Relaxed structures: amorphous As17Se78S5

A learned potential made each cell by melting and quenching, and DFT then relaxed it at 0 K.

A cell of the glass, with its volume free (As18S5Se81), relaxed in r2SCAN+rVV10:
104
Lattice="14.6285 0 0 0 14.6285 0 0 0 14.6285" pbc="T T T"
Se 0.818 4.815 0.025
Se 11.342 0.549 0.083
As 9.142 1.605 0.079
Se 2.239 2.842 0.088
Se 10.784 11.982 0.333
Se 13.362 4.028 0.555
Se 4.901 5.034 0.555
Se 5.28 1.367 0.829
Se 4.813 9.223 0.879
Se 1.54 11.09 0.982
Se 13.886 7.765 1.059
As 7.239 9.215 1.075
As 10.559 6.449 1.249
Se 7.188 11.627 1.199
Se 8.15 6.17 1.261
Se 2.79 12.983 1.591
Se 6.156 3.425 1.714
As 1.505 7.711 1.975
Se 1.054 14.48 2.009
Se 9.323 11.945 2.143
Se 12.245 0.924 2.203
Se 10.693 4.406 2.541
As 5.888 14.537 2.617
As 12.816 9.221 2.689
Se 12.998 4.362 2.937
Se 10.566 8.247 2.859
Se 1.501 9.881 3.064
Se 12.328 13.3 3.065
Se 8.075 0.891 3.195
Se 1.776 2.913 3.329
Se 6.777 9.239 3.479
Se 3.084 4.882 3.655
Se 1.366 6.48 4.061
Se 4.417 0.832 4.237
Se 6.43 7.032 4.21
Se 13.741 8.365 4.773
S 5.486 12.028 4.885
As 13.65 13.848 4.992
Se 7.841 12.343 5.108
Se 0.589 2.445 5.284
Se 7.998 14.617 5.387
As 11.986 6.939 5.579
Se 13.144 11.568 5.645
Se 8.913 3.36 5.835
As 8.193 6.703 5.835
Se 4.595 13.66 5.882
Se 11.818 0.498 5.977
As 10.848 12.121 6.053
Se 9.891 9.912 6.249
Se 1.927 0.791 6.472
S 7.306 4.694 6.462
Se 12.504 3.611 6.567
Se 3.462 8.081 6.794
Se 3.149 4.403 7.078
Se 13.347 5.74 7.165
S 4.434 6.173 7.365
Se 11.284 8.402 7.399
Se 7.075 8.085 7.46
Se 10.436 3.283 7.676
Se 5.57 1.439 8.32
As 11.951 0.09 8.357
Se 0.51 9.102 8.439
Se 10.729 12.621 8.436
Se 14.056 13.57 8.56
Se 2.906 9.232 8.727
Se 2.549 13.154 8.732
As 1.211 0.559 8.8
Se 7.837 1.435 8.76
Se 6.931 12.622 8.916
Se 2.79 3.635 9.27
As 8.576 8.199 9.358
Se 13.58 2.821 9.884
Se 14.356 10.571 10.038
Se 4.884 2.95 10.076
Se 8.508 5.914 10.217
Se 10.759 5.298 10.344
As 8.247 14.172 10.274
Se 0.49 6.124 10.415
Se 5.373 11.762 10.402
As 13.093 7.559 10.627
S 6.785 8.834 10.59
Se 3.891 13.536 10.67
Se 10.491 1.58 11.338
Se 12.817 1.403 11.584
Se 0.018 4.21 11.568
Se 4.798 5.778 11.627
As 11.119 10.354 11.88
Se 8.948 11.432 11.923
Se 12.211 12.567 11.856
Se 14.184 9.208 12.011
Se 6.853 0.231 12.162
Se 11.746 6.395 12.215
Se 7.943 9.348 12.399
Se 1.249 12.567 12.705
Se 1.982 0.237 12.905
Se 9.611 3.12 12.852
Se 3.298 7.043 12.924
As 6.187 4.583 13.2
Se 4.192 9.177 13.247
Se 8.029 6.21 13.49
Se 13.759 12.519 13.666
S 8.381 14.333 13.672
Se 11.105 9.731 14.221
As 0.531 1.11 14.587

A cell of the glass, with its volume free (As16S5Se76), relaxed in r2SCAN+rVV10:
97
Lattice="14.3242 0 0 0 14.3242 0 0 0 14.3242" pbc="T T T"
Se 8.896 5.581 0.05
Se 11.172 8.151 0.414
S 5.866 10.087 0.407
Se 4.456 4.931 0.525
Se 13.677 14.258 0.477
As 11.809 1.461 0.563
As 8.498 14.276 0.654
Se 1.36 11.04 0.757
As 5.585 12.297 0.759
Se 5.603 1.643 0.894
Se 0.009 5.743 0.946
Se 13.946 9.523 1.03
Se 0.999 3.69 1.335
Se 8.616 3.784 1.446
Se 12.02 10.991 1.474
As 9.413 7.353 1.692
As 4.302 8.977 1.664
Se 9.255 12.432 2.017
Se 13.093 12.9 2.336
Se 10.81 3.814 2.567
Se 2.877 10.689 2.583
Se 10.613 6.029 3.397
Se 13.438 3.846 3.543
Se 1.003 0.813 3.717
S 4.336 0.897 3.723
Se 9.952 13.861 3.765
Se 13.142 1.656 4.157
As 6.623 12.399 4.526
Se 7.884 0.269 4.612
Se 7.781 8.836 4.589
Se 4.995 2.801 4.661
Se 12.743 10.67 4.72
Se 1.756 4.515 4.914
Se 8.424 3.312 5.124
Se 8.005 5.64 5.063
Se 4.733 10.29 5.082
Se 4.535 13.543 5.124
Se 10.552 10.887 5.427
Se 13.717 7.072 5.66
Se 9.83 8.591 5.708
Se 1.508 12.124 5.919
Se 1.29 0.182 5.963
Se 3.265 3.203 6.189
Se 3.091 7.3 6.206
Se 10.467 3.165 6.294
S 6.139 5.763 6.338
As 6.48 9.575 6.487
Se 7.487 11.803 6.685
As 1.175 5.946 6.812
Se 13.941 11.086 6.777
Se 12.15 6.409 7.284
Se 11.105 0.008 7.434
Se 3.129 8.956 7.874
As 9.536 1.784 8.046
Se 5.376 2.224 8.348
Se 6.738 5.002 8.281
Se 6.278 14.305 8.39
Se 12.498 8.062 8.949
S 10.688 12.805 8.922
As 8.008 7.001 9.01
Se 0.862 0.04 9.09
Se 2.069 3.394 9.377
As 1.318 12.032 9.508
Se 0.354 7.685 9.805
Se 9.336 9.685 9.85
Se 9.963 5.949 9.922
Se 3.448 7.773 9.886
Se 3.706 11.992 9.927
Se 10.812 2.436 9.98
Se 14.188 3.895 9.952
S 7.594 10.82 9.99
Se 7.677 14.282 10.247
As 2.526 1.19 10.421
Se 12.288 13.216 10.506
Se 5.583 2.866 10.618
Se 5.464 8.882 10.667
Se 9.235 3.89 10.867
Se 6.983 7.199 11.201
As 0.369 5.788 11.362
As 5.822 0.725 11.718
Se 12.07 9.825 11.832
Se 0.885 11.634 11.874
Se 12.468 6.26 12.049
Se 9.914 8.968 12.11
As 3.205 11.06 12.131
Se 1.237 1.283 12.374
Se 11.471 12.101 12.369
Se 12.648 2.962 13.21
Se 10.247 0.416 13.349
Se 6.881 2.22 13.302
Se 4.41 6.764 13.393
Se 7.372 12.754 13.479
Se 3.645 12.885 13.735
Se 2.663 3.757 13.791
Se 3.373 1.41 13.942
As 12.171 5.129 14.165
Se 2.802 8.286 14.193

A cell of the glass, with its volume free (As18S5Se80), relaxed in r2SCAN+rVV10:
103
Lattice="14.6428 0 0 0 14.6428 0 0 0 14.6428" pbc="T T T"
S 5.432 14.075 0.075
Se 5.6 3.16 0.232
Se 7.523 13.729 0.709
Se 0.884 0.635 1.007
Se 8.831 2.871 1.347
Se 1.272 3.804 1.678
S 11.976 6.845 1.668
Se 5.08 9.613 1.793
Se 4.243 2.319 2.034
Se 12.605 3.072 1.984
Se 2.766 12.301 1.985
As 0.779 6.125 2.121
Se 12.926 10.518 2.12
Se 10.664 1.742 2.205
Se 3.103 6.704 2.296
As 2.764 9.129 2.265
Se 0.708 13.364 2.384
Se 7.689 6.92 2.541
Se 5.531 0.643 3.007
Se 6.343 5.082 3.108
Se 10.864 8.01 3.216
Se 12.512 4.708 3.647
Se 11.528 11.751 3.557
Se 1.033 2.865 3.817
Se 13.945 9.267 3.824
Se 4.056 12.702 3.925
Se 7.677 10.808 3.951
Se 9.398 6.463 4.136
As 5.755 9.311 4.079
Se 8.646 0.741 4.627
As 2.985 3.918 4.803
Se 0.372 11.101 4.829
Se 6.44 1.436 5.095
Se 4.028 10.679 5.156
Se 5.727 5.596 5.27
As 13.093 12.505 5.292
Se 12.971 3.637 5.717
As 6.938 12.315 5.661
Se 3.105 1.723 5.91
Se 9.013 13.521 6.036
Se 1.669 5.322 6.251
As 11.465 9.237 6.32
Se 11.099 4.527 6.837
As 8.113 8.958 6.836
As 7.138 4.061 6.968
Se 13.261 7.731 6.983
Se 3.437 6.632 7.185
Se 12.1 11.409 7.176
Se 1.061 13.831 7.212
Se 2.443 8.715 7.542
S 12.198 0.446 7.661
Se 7.02 10.945 7.689
Se 14.38 0.933 8.024
As 4.301 1.685 8.004
Se 10.055 8.85 8.242
Se 8.707 2.41 8.263
Se 5.156 3.89 8.278
Se 6.691 7.632 8.282
As 12.051 6.171 8.374
Se 8.042 5.726 8.501
Se 0.892 12.138 8.835
Se 14.066 4.953 8.916
As 7.155 13.93 9.159
S 11.315 1.069 9.361
Se 2.42 2.436 9.382
Se 1.303 8.372 9.571
Se 9.272 12.734 9.577
Se 4.045 12.274 9.853
Se 7.605 1.494 10.069
As 2.04 13.469 10.506
Se 13.085 10.956 10.72
Se 10.734 14.09 10.791
Se 10.969 3.958 10.918
Se 14.219 5.795 11.087
Se 5.827 13.269 11.062
Se 5.438 5.91 11.171
Se 2.879 8.62 11.286
Se 3.341 2.976 11.446
Se 10.164 6.12 11.411
Se 12.166 8.911 11.353
S 14.367 2.654 11.707
Se 6.879 7.673 11.709
Se 9.892 9.507 11.694
Se 13.744 0.588 12.194
Se 3.399 6.526 12.193
Se 1.623 11.922 12.34
As 12.885 4.225 12.385
Se 7.67 3.822 12.743
Se 13.937 12.022 12.658
Se 3.195 1.11 12.904
Se 7.314 10.723 13.216
As 8.33 12.919 13.236
As 5.583 1.245 13.333
Se 8.888 2.128 13.707
As 9.552 5.768 13.728
Se 7.591 7.29 13.915
As 9.443 9.893 14.059
Se 10.408 12.199 14.214
Se 11.418 7.433 14.292
Se 0.188 8.665 14.348
Se 0.464 6.323 14.363
Se 13.458 0.611 14.538
Se 2.369 9.481 14.529

A cell of the glass, with its volume free (As16S5Se76), relaxed in r2SCAN+rVV10:
97
Lattice="14.2819 0 0 0 14.2819 0 0 0 14.2819" pbc="T T T"
Se 10.756 2.925 0.199
As 8.251 6.101 0.266
Se 10.433 6.927 1.066
Se 6.746 7.784 1.111
Se 4.255 10.722 1.255
Se 2.586 6.396 1.355
Se 2.033 10.136 1.696
Se 8.022 4.292 1.838
Se 9.544 11.55 1.786
Se 12.898 12.248 1.777
As 4.543 13.086 1.793
As 12.268 3.002 2.114
Se 5.643 4.374 2.23
Se 7.372 10.828 2.381
Se 2.503 4.273 2.538
Se 0.932 1.1 2.8
Se 5.38 2.119 2.799
Se 12.694 10.133 2.753
Se 10.903 1.213 2.995
Se 13.191 6.273 2.992
Se 6.387 12.75 3.327
Se 11.329 4.883 3.37
Se 1.301 13.169 3.403
As 10.41 10.161 3.544
Se 1.391 8.014 4.564
As 12.419 0.381 4.717
Se 14.16 2.047 4.703
Se 2.205 4.573 4.819
Se 3.226 13.241 4.806
Se 6.265 1.879 4.977
Se 10.17 12.077 5.008
Se 0.898 10.168 5.191
As 13.53 6.944 5.261
Se 7.653 4.939 5.401
S 8.491 6.946 5.553
Se 4.516 9.987 5.719
S 4.196 4.676 5.836
As 9.167 1.399 5.991
Se 9.669 3.729 6.013
Se 12.134 8.551 6.016
Se 13.209 4.856 6.447
Se 4.609 2.641 6.503
Se 11.467 1.262 6.79
Se 2.308 12.808 6.912
Se 5.043 8.096 7.017
As 2.514 10.383 7.007
Se 10.723 11.285 7.162
Se 8.955 9.824 7.727
As 8.474 7.259 7.817
Se 2.051 6.466 7.915
Se 5.336 13.135 7.875
Se 8.1 1.468 8.155
Se 7.012 5.281 8.31
Se 7.674 13.437 8.29
Se 1.22 3.048 8.372
S 10.426 6.17 8.537
As 0.099 5.209 8.571
Se 13.727 13.442 8.643
Se 6.336 8.878 8.766
Se 11.97 7.676 8.891
Se 14.068 11.116 8.872
Se 3.252 3.725 9.454
Se 1.669 8.19 9.487
Se 4.689 11.682 9.626
Se 10.479 13.52 10.173
Se 3.963 1.718 10.343
Se 7.282 5.936 10.581
Se 12.795 14.094 10.646
Se 1.169 11.028 10.835
Se 2.799 12.664 10.807
Se 8.128 10.654 10.931
Se 11.959 3.248 11.083
Se 8.932 4.347 11.177
As 4.136 6.994 11.211
Se 12.498 7.457 11.277
Se 10.434 10.329 11.251
Se 7.497 0.947 11.462
Se 1.744 6.868 11.485
As 10.232 8.019 11.872
Se 9.324 13.92 12.156
As 13.933 2.563 12.29
Se 3.014 1.571 12.535
Se 7.748 2.95 12.637
Se 4.797 5.151 12.688
Se 4.274 8.844 12.751
As 11.643 4.727 13.001
As 6.64 8.542 13.086
Se 7.325 10.855 13.14
S 13.841 4.438 13.589
Se 0.644 13.708 13.643
Se 2.677 5.047 13.734
As 13.503 11.778 13.74
Se 13.017 0.931 13.902
Se 4.826 1.643 14.012
S 10.396 8.706 14.019
Se 0.827 9.969 13.981
Se 5.652 13.713 14.023

A cell of the glass, with its volume free (As18S5Se80), relaxed in r2SCAN+rVV10:
103
Lattice="14.5356 0 0 0 14.5356 0 0 0 14.5356" pbc="T T T"
Se 11.183 12.825 0.045
Se 11.093 5.525 0.069
Se 10.827 9.259 0.12
Se 6.205 14.455 0.077
Se 7.711 7.265 0.265
As 14.029 14.404 0.438
Se 4.586 9.302 0.507
Se 1.537 6.155 0.807
As 5.391 6.957 0.805
Se 9.831 14.176 1.581
Se 11.406 1.363 1.697
Se 0.008 11.382 1.676
Se 2.498 4.178 1.831
Se 9.285 4.087 1.935
Se 11.58 6.616 2.022
S 5.852 3.616 2.386
Se 13.666 9.393 2.546
Se 0.431 0.277 2.669
Se 13.076 3.598 2.92
Se 9.472 7.796 2.953
Se 10.896 11.013 3.321
Se 3.284 12.15 3.346
Se 8.705 11.963 3.353
Se 4.53 14.133 3.379
Se 6.423 9.176 3.54
Se 7.747 0.901 3.605
Se 7.534 3.38 3.601
As 10.976 4.67 3.554
As 14.523 12.671 3.726
As 12.503 1.421 3.846
Se 3.068 5.321 3.755
Se 0.731 9.045 4.288
Se 12.144 12.695 4.477
Se 3.287 1.183 4.597
Se 1.016 5.609 4.872
Se 4.523 8.995 4.918
Se 7.559 10.743 4.961
Se 10.117 7.732 5.179
As 9.387 0.34 5.303
Se 10.649 2.391 5.325
As 4.189 11.334 5.45
Se 9.075 5.84 6.132
Se 13.894 8.37 6.066
As 1.165 3.698 6.404
Se 4.957 3.929 6.472
As 12.198 10.107 6.557
Se 2.126 10.76 6.598
Se 3.331 0.324 6.798
Se 6.419 14.227 6.796
Se 12.866 1.448 7.106
As 7.079 6.805 7.134
Se 2.742 6.919 7.128
Se 9.813 11.943 7.239
S 1.292 14.102 7.176
Se 8.245 1.085 7.287
Se 13.875 4.961 7.496
As 3.037 4.635 7.817
Se 6.564 4.626 8.039
Se 13.447 11.514 8.015
Se 11.386 8.415 8.142
Se 6.335 10.643 8.315
Se 0.394 1.157 8.424
Se 8.649 9.902 8.543
Se 4.206 7.739 8.829
Se 2.824 11.24 8.813
As 11.447 12.709 8.766
Se 6.232 12.927 8.772
Se 11.687 2.222 8.933
Se 7.95 7.588 9.232
Se 13.184 4.059 9.499
Se 13.157 7.944 9.676
As 2.539 9.068 9.896
Se 0.624 13.119 10.433
Se 4.048 3.246 10.705
Se 10.731 11.362 10.663
Se 1.731 3.571 10.894
Se 9.051 3.557 10.908
Se 13.035 14.227 11.051
Se 7.699 14.353 11.261
Se 0.022 11.084 11.392
S 1.401 5.639 11.637
Se 12.069 7.299 11.593
Se 3.93 10.07 11.576
Se 4.04 14.282 11.609
As 6.41 6.079 11.689
Se 7.029 12.184 11.858
Se 11.075 3.221 12.1
As 12.472 12.094 12.13
As 4.887 1.831 12.575
Se 7.499 4.113 12.61
Se 7.578 7.981 12.588
Se 11.074 0.947 12.719
As 1.636 1.024 12.889
Se 12.664 8.963 13.246
As 5.135 12.828 13.245
Se 8.37 0.403 13.418
Se 4.661 5.856 13.356
Se 0.246 5.529 13.532
Se 2.818 9.362 13.58
S 3.215 2.178 14.036
Se 9.629 11.162 13.967
Se 1.523 13.44 14.057
S 14.435 1.916 14.162

A cell of the glass, with its volume free (As16S5Se76), relaxed in r2SCAN+rVV10:
97
Lattice="14.2465 0 0 0 14.2465 0 0 0 14.2465" pbc="T T T"
Se 13.277 10.313 0.158
Se 7.355 11.079 0.278
Se 10.976 10.278 0.716
As 8.689 7.822 0.816
Se 4.367 3.267 1.007
As 1.56 5.498 0.96
Se 6.554 6.712 1.209
S 2.01 0.352 1.421
Se 3.776 11.5 1.351
Se 1.324 7.806 1.56
Se 3.693 5.228 2.063
Se 5.087 13.282 2.096
Se 7.696 1.35 2.2
Se 7.252 12.222 2.223
Se 7.496 3.717 2.336
Se 9.617 4.622 2.745
Se 10.48 10.995 2.923
Se 14.072 2.697 2.962
Se 0.329 4.965 2.978
Se 5.882 7.907 3.133
Se 13.004 13.441 3.114
Se 1.96 1.683 3.222
Se 11.331 0.775 3.503
Se 12.508 7.05 4.142
Se 9.653 9.183 4.177
Se 4.278 10.234 4.636
Se 1.034 9.621 4.666
Se 1.956 12.876 4.697
Se 6.962 6.905 4.945
Se 9.638 4.98 5.105
Se 6.291 11.142 5.332
Se 7.94 13.938 5.319
As 13.924 13.112 5.362
Se 10.22 0.18 5.522
S 1.552 7.53 5.467
S 11.414 3.825 5.645
Se 11.447 8.633 5.552
Se 5.723 5.019 5.716
As 13.145 5.317 5.714
Se 6.909 1.863 5.767
As 2.444 10.932 6.1
Se 1.63 1.992 6.218
Se 13.658 1.126 6.285
Se 4.872 1.25 6.724
Se 3.026 7.803 7.036
Se 9.104 11.102 7.069
Se 7.263 9.713 7.305
Se 1.429 3.746 7.739
Se 12.72 6.372 7.831
Se 12.404 11.558 7.813
Se 5.314 5.547 7.971
Se 9.189 2.081 8.1
Se 10.401 5.923 8.136
Se 4.792 12.262 8.101
Se 0.271 9.487 8.683
Se 1.242 13.238 8.809
Se 5.127 0.294 8.869
Se 9.211 12.684 8.855
As 10.408 8.214 8.965
As 13.117 13.584 8.98
Se 7.37 5.295 9.094
Se 1.732 7.671 9.05
Se 12.382 3.233 9.252
S 1.819 2.672 9.61
As 7.451 2.913 9.577
Se 8.159 8.57 9.612
Se 3.816 11.033 9.823
As 10.984 11.211 9.757
As 10.618 1.748 10.009
As 1.362 11.224 10.1
As 14.026 2.264 10.688
Se 3.672 5.829 11.039
Se 12.454 12.572 11.12
Se 11.416 7.724 11.155
Se 9.125 3.196 11.311
Se 7.395 13.532 11.353
Se 4.625 3.668 11.571
Se 5.336 7.35 11.693
As 9.339 6.757 11.844
Se 0.453 4.215 11.915
S 2.472 0.89 12.409
Se 8.898 12.196 12.72
Se 1.837 13.03 12.69
Se 8.249 8.683 12.826
Se 2.744 9.806 12.831
Se 6.325 0.246 13.188
Se 11.914 2.321 13.202
As 3.935 11.884 13.203
Se 5.825 3.987 13.512
Se 12.87 4.413 13.487
Se 4.381 8.27 13.642
Se 13.953 8.128 14.05
Se 9.88 13.875 13.996
Se 13.469 0.755 14.137
As 8.218 1.48 14.082
As 1.371 1.919 14.145
Se 9.954 6.009 14.102
